Relaxed surfaces of AlTa2IrO8 (Cmm2)

Miller indices refer to the conventional cell with roughly a = 6.6 Å, b = 6.6 Å, c = 6.0 Å. A slab's termination, or an adsorbate's site, needn't be the most stable one. Unless it was free, the lattice is the bulk crystal's, which may come from another functional.

A (010) slab (4 Al, 4 Ir, 32 O and 8 Ta atoms), relaxed in r2SCAN:
48
Lattice="5.9112 0 0 0 6.5685 0 0 0 27.7936" pbc="T T F"
O 5.232 0 7.322
O 2.289 0 7.621
Ta 3.891 0 8.567
O 3.766 2.081 8.749
O 3.766 4.487 8.749
Ir 0.709 0 8.832
O 0.718 2.07 8.788
O 0.718 4.498 8.788
Ta 2.216 3.284 9.105
Al 5.188 3.284 9.062
O 2.252 0 10.195
O 5.04 0 10.216
O 5.089 3.284 10.852
O 2.212 3.284 10.964
Ta 2.159 0 12.085
Al 5.154 0 12.056
O 0.697 1.257 12.198
O 3.73 1.291 12.226
O 0.697 5.312 12.198
O 3.73 5.278 12.226
Ir 0.657 3.284 12.283
Ta 3.885 3.284 12.404
O 2.256 3.284 13.548
O 5.157 3.284 13.787
O 5.157 0 14.007
O 2.256 0 14.246
Ta 3.885 0 15.389
Ir 0.657 0 15.51
O 0.697 2.027 15.596
O 3.73 1.993 15.568
O 0.697 4.541 15.596
O 3.73 4.575 15.568
Ta 2.159 3.284 15.708
Al 5.154 3.284 15.737
O 2.212 0 16.829
O 5.089 0 16.941
O 2.252 3.284 17.599
O 5.04 3.284 17.578
Ta 2.216 0 18.689
Al 5.188 0 18.731
O 0.718 1.214 19.006
O 3.766 1.203 19.045
Ir 0.709 3.284 18.962
O 0.718 5.354 19.006
O 3.766 5.365 19.045
Ta 3.891 3.284 19.226
O 2.289 3.284 20.172
O 5.232 3.284 20.471
